Relaxed structures from a DFT study of Ag at the coincidence interface of Cu(111) with Al-terminated α-Al2O3(0001)

They can include metastable forms and reference structures, such as a clean host or a free molecule. Learned potentials proposed many of the starting structures, and made any amorphous part.

A slab (AgAl32Cu94O48), relaxed in r2SCAN with the first 29 atoms held:
175
Lattice="8.8491 2.1896 0 -6.3208 6.5688 0 0 0 36.88" pbc="T T F"
O 0.33 1.472 13.375
O -2.054 2.278 13.415
O 4.767 2.576 13.393
O 2.378 3.343 13.393
O -0.175 3.919 13.4
O -2.837 4.761 13.4
O 4.237 5.027 13.393
O -5.208 5.547 13.375
O 1.584 5.838 13.415
O -0.777 6.645 13.4
O -3.318 7.209 13.415
O 1.09 8.306 13.375
Al 1.89 1.812 13.943
Al 6.336 2.918 13.943
Al -1.263 5.108 13.944
Al 3.155 6.215 13.943
Cu -2.489 2.88 16.008
Cu 0.013 2.957 16.011
Cu -3.764 5.079 16.011
Cu 1.28 5.161 16.008
Cu -2.579 7.284 16.008
Cu -0.038 7.289 16.011
Cu 1.235 0.764 16.216
Cu 2.517 2.939 16.158
Cu 5.047 2.898 16.158
Cu 7.571 2.875 16.216
Cu 3.818 5.109 16.158
Cu 2.575 7.307 16.216
Cu -1.263 5.108 16.338
Al -3.158 3.283 6.499
Al 1.266 4.379 6.499
Al -6.319 6.568 6.501
Al -1.895 7.663 6.499
O -1.109 1.205 6.766
O 3.316 2.299 6.767
O 0.777 2.816 6.767
O -1.56 3.643 6.768
O 5.201 3.91 6.767
O -4.268 4.488 6.767
O 2.864 4.737 6.767
O 0.155 5.583 6.768
O -2.383 6.099 6.768
O -4.72 6.927 6.766
O 2.041 7.194 6.766
O -0.297 8.021 6.767
Al 1.898 1.824 7.718
Al 6.322 2.919 7.718
Al -1.263 5.108 7.72
Al 3.162 6.203 7.718
Al -0.631 2.554 7.954
Al 3.794 3.649 7.955
Al -3.791 5.838 7.954
Al 0.633 6.933 7.954
O 2.886 0.793 8.975
O 0.511 1.485 8.972
O 7.309 1.888 8.972
O 4.935 2.58 8.975
O 2.298 3.195 8.975
O -0.276 4.077 8.976
O 6.721 4.29 8.975
O -2.649 4.77 8.976
O 4.149 5.171 8.975
O 1.775 5.863 8.974
O -0.863 6.478 8.976
O 3.561 7.573 8.972
Al -3.159 3.284 9.879
Al 1.265 4.378 9.879
Al -6.319 6.568 9.873
Al -1.894 7.663 9.879
Al 1.899 1.825 10.303
Al 6.32 2.919 10.303
Al -1.263 5.108 10.306
Al 3.163 6.201 10.303
O -0.982 1.035 11.194
O 3.445 2.126 11.204
O 0.86 3.013 11.196
O -1.775 3.619 11.205
O 5.287 4.108 11.204
O -4.139 4.318 11.196
O 2.65 4.712 11.204
O 0.284 5.409 11.205
O -2.297 6.297 11.205
O -4.931 6.902 11.194
O 2.124 7.388 11.194
O -0.509 7.995 11.196
Al -0.633 2.554 12.204
Al 3.794 3.649 12.213
Al -3.79 5.84 12.204
Al 0.635 6.931 12.204
Al -6.319 6.568 12.437
Al 4.432 1.099 12.451
Al 1.267 4.37 12.451
Al 5.683 5.476 12.452
Cu -1.249 2.212 18.143
Cu -3.775 6.537 18.142
Cu 1.235 6.562 18.143
Cu 1.248 2.202 18.185
Cu 3.777 2.178 18.157
Cu 6.316 2.162 18.185
Cu -2.558 4.337 18.185
Cu 0.047 4.367 18.186
Cu 2.532 4.391 18.158
Cu 5.071 4.362 18.159
Cu -1.28 6.607 18.187
Cu 3.816 6.57 18.186
Cu 2.529 8.754 18.235
Cu 2.523 1.437 20.212
Cu -0.003 1.456 20.247
Cu 5.047 1.458 20.242
Cu -1.262 3.643 20.227
Cu 1.275 3.638 20.241
Cu 3.791 3.637 20.219
Cu 6.33 3.639 20.214
Cu -5.051 5.822 20.246
Cu -2.528 5.82 20.226
Cu -0.009 5.827 20.228
Cu 2.519 5.834 20.213
Cu 5.049 5.815 20.241
Cu 1.255 8.011 20.245
Cu 1.261 0.713 22.3
Cu -2.53 2.905 22.294
Cu -0.005 2.913 22.297
Cu 2.527 2.897 22.286
Cu 5.054 2.911 22.287
Cu 7.578 2.908 22.301
Cu -3.792 5.089 22.299
Cu -1.271 5.094 22.311
Cu 1.254 5.098 22.294
Cu 3.779 5.094 22.286
Cu -2.536 7.277 22.294
Cu -0.013 7.28 22.298
Cu 2.519 7.281 22.3
Cu 3.788 2.17 24.344
Cu 2.514 4.356 24.345
Cu 5.044 4.368 24.345
Cu -1.267 2.179 24.365
Cu 1.253 2.175 24.352
Cu 6.307 2.168 24.353
Cu -2.534 4.36 24.382
Cu -0.012 4.366 24.381
Cu -3.8 6.541 24.365
Cu -1.279 6.547 24.381
Cu 3.786 6.55 24.353
Cu 1.245 6.553 24.365
Cu 2.518 8.74 24.36
Cu -0.007 1.434 26.422
Cu 2.515 1.435 26.387
Cu 5.044 1.424 26.425
Cu 1.243 3.627 26.424
Cu 3.78 3.623 26.397
Cu 6.308 3.622 26.387
Cu -5.073 5.809 26.422
Cu 2.517 5.814 26.387
Cu 5.052 5.817 26.427
Cu 1.25 8.007 26.423
Cu -1.27 3.621 26.462
Cu -2.547 5.807 26.459
Cu -0.016 5.821 26.459
Cu 2.483 2.91 28.431
Cu 5.043 2.853 28.43
Cu 3.812 5.098 28.431
Cu 1.238 0.682 28.479
Cu 0.009 2.831 28.526
Cu -2.553 2.851 28.479
Cu 7.597 2.887 28.478
Cu -3.867 5.091 28.524
Cu 1.287 5.09 28.471
Cu -2.569 7.297 28.476
Cu 0.029 7.319 28.526
Cu 2.507 7.29 28.481
Ag -1.278 5.079 28.81
Cu 2.504 1.539 30.348
Cu 6.221 3.548 30.348
Cu 2.604 5.756 30.346
Cu 3.782 3.618 30.368

A slab (Al32Cu95O48), relaxed in r2SCAN with the first 29 atoms held:
175
Lattice="8.8491 2.1896 0 -6.3208 6.5688 0 0 0 36.88" pbc="T T F"
O 0.33 1.472 13.375
O -2.054 2.278 13.415
O 4.767 2.576 13.393
O 2.378 3.343 13.393
O -0.175 3.919 13.4
O -2.837 4.761 13.4
O 4.237 5.027 13.393
O -5.208 5.547 13.375
O 1.584 5.838 13.415
O -0.777 6.645 13.4
O -3.318 7.209 13.415
O 1.09 8.306 13.375
Al 1.89 1.812 13.943
Al 6.336 2.918 13.943
Al -1.263 5.108 13.944
Al 3.155 6.215 13.943
Cu -2.489 2.88 16.008
Cu 0.013 2.957 16.011
Cu -3.764 5.079 16.011
Cu 1.28 5.161 16.008
Cu -2.579 7.284 16.008
Cu -0.038 7.289 16.011
Cu 1.235 0.764 16.216
Cu 2.517 2.939 16.158
Cu 5.047 2.898 16.158
Cu 7.571 2.875 16.216
Cu 3.818 5.109 16.158
Cu 2.575 7.307 16.216
Cu -1.263 5.108 16.338
Al -3.159 3.283 6.5
Al 1.266 4.379 6.5
Al -6.319 6.568 6.5
Al -1.895 7.663 6.5
O -1.109 1.205 6.766
O 3.316 2.299 6.766
O 0.777 2.815 6.766
O -1.56 3.643 6.767
O 5.201 3.909 6.766
O -4.268 4.489 6.766
O 2.864 4.737 6.766
O 0.155 5.583 6.767
O -2.383 6.099 6.768
O -4.721 6.927 6.766
O 2.041 7.194 6.766
O -0.297 8.021 6.766
Al 1.898 1.824 7.718
Al 6.322 2.919 7.718
Al -1.263 5.108 7.72
Al 3.162 6.203 7.718
Al -0.631 2.554 7.954
Al 3.794 3.649 7.954
Al -3.791 5.838 7.954
Al 0.633 6.933 7.954
O 2.886 0.793 8.974
O 0.511 1.485 8.972
O 7.309 1.888 8.972
O 4.935 2.58 8.975
O 2.298 3.195 8.975
O -0.276 4.077 8.976
O 6.721 4.29 8.974
O -2.649 4.77 8.976
O 4.149 5.171 8.975
O 1.775 5.863 8.974
O -0.863 6.478 8.976
O 3.561 7.573 8.972
Al -3.159 3.284 9.879
Al 1.265 4.378 9.879
Al -6.319 6.568 9.873
Al -1.894 7.663 9.879
Al 1.899 1.825 10.303
Al 6.32 2.919 10.303
Al -1.263 5.108 10.305
Al 3.162 6.201 10.303
O -0.982 1.035 11.194
O 3.445 2.126 11.203
O 0.86 3.013 11.196
O -1.775 3.619 11.204
O 5.287 4.108 11.203
O -4.139 4.317 11.196
O 2.65 4.712 11.203
O 0.284 5.409 11.204
O -2.297 6.297 11.204
O -4.931 6.902 11.194
O 2.124 7.388 11.194
O -0.51 7.995 11.196
Al -0.633 2.554 12.204
Al 3.794 3.649 12.213
Al -3.79 5.84 12.204
Al 0.634 6.931 12.204
Al -6.319 6.568 12.437
Al 4.433 1.099 12.451
Al 1.267 4.37 12.451
Al 5.682 5.476 12.451
Cu -1.249 2.208 18.143
Cu -3.774 6.535 18.142
Cu 1.236 6.558 18.143
Cu 1.249 2.199 18.186
Cu 3.778 2.175 18.158
Cu 6.316 2.158 18.185
Cu -2.558 4.333 18.184
Cu 0.048 4.365 18.185
Cu 2.533 4.388 18.16
Cu 5.072 4.359 18.158
Cu -1.28 6.604 18.188
Cu 3.816 6.567 18.185
Cu 2.529 8.751 18.234
Cu 2.524 1.433 20.214
Cu -0.002 1.451 20.247
Cu 5.049 1.451 20.242
Cu -1.26 3.636 20.224
Cu 1.276 3.632 20.243
Cu 3.793 3.631 20.22
Cu 6.331 3.631 20.215
Cu -5.05 5.816 20.245
Cu -2.528 5.814 20.225
Cu -0.006 5.823 20.228
Cu 2.522 5.829 20.217
Cu 5.05 5.808 20.241
Cu 1.259 8.004 20.245
Cu 1.261 0.706 22.299
Cu -2.528 2.894 22.29
Cu -0.004 2.903 22.299
Cu 2.529 2.893 22.291
Cu 5.056 2.899 22.29
Cu 7.58 2.896 22.302
Cu -3.794 5.079 22.297
Cu -1.269 5.084 22.302
Cu 1.259 5.089 22.294
Cu 3.781 5.085 22.292
Cu -2.535 7.27 22.289
Cu -0.009 7.273 22.3
Cu 2.524 7.273 22.306
Cu 3.789 2.159 24.347
Cu 5.048 4.352 24.346
Cu -1.266 2.163 24.363
Cu 1.257 2.164 24.354
Cu 6.312 2.159 24.364
Cu -2.535 4.346 24.365
Cu 2.518 4.35 24.36
Cu -0.006 4.354 24.373
Cu -3.801 6.532 24.358
Cu -1.276 6.537 24.365
Cu 1.251 6.541 24.369
Cu 3.785 6.539 24.365
Cu 2.522 8.732 24.368
Cu -0.001 1.425 26.43
Cu 2.521 1.417 26.399
Cu 5.045 1.415 26.414
Cu -1.268 3.609 26.429
Cu 1.251 3.607 26.429
Cu 3.787 3.608 26.41
Cu 6.309 3.615 26.407
Cu -5.065 5.799 26.433
Cu -2.543 5.794 26.427
Cu -0.015 5.805 26.439
Cu 2.511 5.803 26.418
Cu 5.046 5.8 26.419
Cu 1.26 7.994 26.43
Cu 5.058 2.827 28.441
Cu 3.738 5.09 28.446
Cu 1.241 0.674 28.486
Cu -2.502 2.901 28.459
Cu -0.012 2.865 28.519
Cu 2.482 2.889 28.451
Cu 7.601 2.859 28.482
Cu -3.802 5.099 28.52
Cu -1.268 5.067 28.491
Cu 1.238 5.068 28.482
Cu -2.518 7.23 28.466
Cu 0.009 7.25 28.49
Cu 2.523 7.255 28.498
Cu 2.576 1.466 30.336
Cu 3.809 3.563 30.378
Cu 6.256 3.617 30.355
Cu 5.011 5.702 30.364

A slab (Al32Cu95O48), relaxed in r2SCAN with the first 29 atoms held:
175
Lattice="8.8491 2.1896 0 -6.3208 6.5688 0 0 0 36.88" pbc="T T F"
O 0.33 1.472 13.375
O -2.054 2.278 13.415
O 4.767 2.576 13.393
O 2.378 3.343 13.393
O -0.175 3.919 13.4
O -2.837 4.761 13.4
O 4.237 5.027 13.393
O -5.208 5.547 13.375
O 1.584 5.838 13.415
O -0.777 6.645 13.4
O -3.318 7.209 13.415
O 1.09 8.306 13.375
Al 1.89 1.812 13.943
Al 6.336 2.918 13.943
Al -1.263 5.108 13.944
Al 3.155 6.215 13.943
Cu -2.489 2.88 16.008
Cu 0.013 2.957 16.011
Cu -3.764 5.079 16.011
Cu 1.28 5.161 16.008
Cu -2.579 7.284 16.008
Cu -0.038 7.289 16.011
Cu 1.235 0.764 16.216
Cu 2.517 2.939 16.158
Cu 5.047 2.898 16.158
Cu 7.571 2.875 16.216
Cu 3.818 5.109 16.158
Cu 2.575 7.307 16.216
Cu -1.263 5.108 16.338
Al -3.159 3.283 6.501
Al 1.266 4.379 6.501
Al -6.319 6.568 6.501
Al -1.895 7.663 6.501
O -1.109 1.205 6.766
O 3.316 2.299 6.767
O 0.777 2.815 6.767
O -1.56 3.643 6.768
O 5.201 3.91 6.767
O -4.268 4.488 6.767
O 2.864 4.737 6.767
O 0.156 5.583 6.768
O -2.383 6.099 6.768
O -4.721 6.927 6.767
O 2.041 7.194 6.767
O -0.297 8.021 6.767
Al 1.898 1.824 7.718
Al 6.322 2.919 7.718
Al -1.263 5.108 7.721
Al 3.162 6.203 7.718
Al -0.631 2.554 7.955
Al 3.794 3.649 7.955
Al -3.791 5.838 7.955
Al 0.633 6.933 7.955
O 2.886 0.793 8.975
O 0.511 1.485 8.972
O 7.309 1.888 8.972
O 4.935 2.58 8.975
O 2.298 3.195 8.975
O -0.276 4.077 8.976
O 6.721 4.29 8.975
O -2.649 4.77 8.976
O 4.149 5.171 8.975
O 1.775 5.863 8.975
O -0.863 6.478 8.976
O 3.562 7.573 8.972
Al -3.159 3.284 9.879
Al 1.265 4.378 9.879
Al -6.319 6.568 9.873
Al -1.894 7.663 9.879
Al 1.899 1.825 10.303
Al 6.32 2.919 10.303
Al -1.263 5.108 10.306
Al 3.163 6.201 10.303
O -0.982 1.035 11.194
O 3.445 2.126 11.204
O 0.86 3.013 11.196
O -1.775 3.619 11.205
O 5.287 4.108 11.204
O -4.139 4.317 11.196
O 2.65 4.712 11.204
O 0.284 5.409 11.205
O -2.297 6.297 11.205
O -4.931 6.902 11.194
O 2.124 7.388 11.194
O -0.51 7.995 11.196
Al -0.633 2.554 12.204
Al 3.794 3.649 12.213
Al -3.79 5.84 12.204
Al 0.635 6.931 12.204
Al -6.319 6.568 12.437
Al 4.432 1.099 12.452
Al 1.267 4.37 12.451
Al 5.683 5.476 12.452
Cu -1.249 2.211 18.143
Cu -3.774 6.537 18.141
Cu 1.236 6.561 18.143
Cu 1.248 2.201 18.186
Cu 3.778 2.177 18.158
Cu 6.317 2.161 18.186
Cu -2.557 4.336 18.184
Cu 0.048 4.367 18.184
Cu 2.533 4.391 18.159
Cu 5.071 4.361 18.16
Cu -1.279 6.607 18.187
Cu 3.817 6.57 18.186
Cu 2.53 8.753 18.235
Cu 2.523 1.437 20.213
Cu -0.002 1.455 20.247
Cu 5.048 1.457 20.243
Cu -1.261 3.641 20.224
Cu 1.277 3.638 20.242
Cu 3.792 3.636 20.223
Cu 6.331 3.636 20.215
Cu -5.049 5.823 20.246
Cu -2.528 5.82 20.224
Cu -0.006 5.827 20.226
Cu 2.522 5.834 20.215
Cu 5.051 5.814 20.241
Cu 1.258 8.01 20.246
Cu 1.261 0.714 22.303
Cu -2.529 2.901 22.292
Cu -0.003 2.91 22.296
Cu 2.527 2.898 22.291
Cu 5.055 2.909 22.293
Cu 7.58 2.904 22.303
Cu -3.792 5.089 22.297
Cu -1.269 5.093 22.302
Cu 1.259 5.098 22.293
Cu 3.782 5.093 22.291
Cu -2.537 7.278 22.292
Cu -0.01 7.28 22.296
Cu 2.524 7.281 22.302
Cu -1.265 2.172 24.364
Cu 1.253 2.173 24.359
Cu 3.788 2.17 24.351
Cu 6.312 2.166 24.36
Cu -2.534 4.356 24.367
Cu -0.006 4.363 24.366
Cu 2.518 4.357 24.352
Cu 5.047 4.364 24.352
Cu -3.803 6.543 24.365
Cu -1.277 6.549 24.366
Cu 1.252 6.555 24.365
Cu 3.789 6.55 24.36
Cu 2.52 8.739 24.37
Cu -0.006 1.431 26.439
Cu 2.519 1.433 26.401
Cu 5.05 1.428 26.425
Cu -1.266 3.618 26.428
Cu 1.25 3.62 26.426
Cu 3.783 3.622 26.413
Cu 6.31 3.621 26.401
Cu -5.07 5.809 26.439
Cu -2.545 5.806 26.426
Cu -0.011 5.82 26.427
Cu 2.519 5.811 26.401
Cu 5.049 5.816 26.427
Cu 1.255 8.005 26.439
Cu 5.054 2.844 28.45
Cu 1.244 0.692 28.498
Cu -2.522 2.918 28.467
Cu -0.028 2.877 28.518
Cu 2.478 2.905 28.453
Cu 7.59 2.881 28.497
Cu -3.802 5.1 28.515
Cu -1.274 5.077 28.466
Cu 1.219 5.077 28.461
Cu 3.817 5.105 28.45
Cu -2.519 7.237 28.462
Cu 0.012 7.257 28.517
Cu 2.52 7.28 28.5
Cu 2.608 1.489 30.339
Cu 6.219 3.653 30.339
Cu 2.526 5.697 30.337
Cu 3.788 3.617 30.38
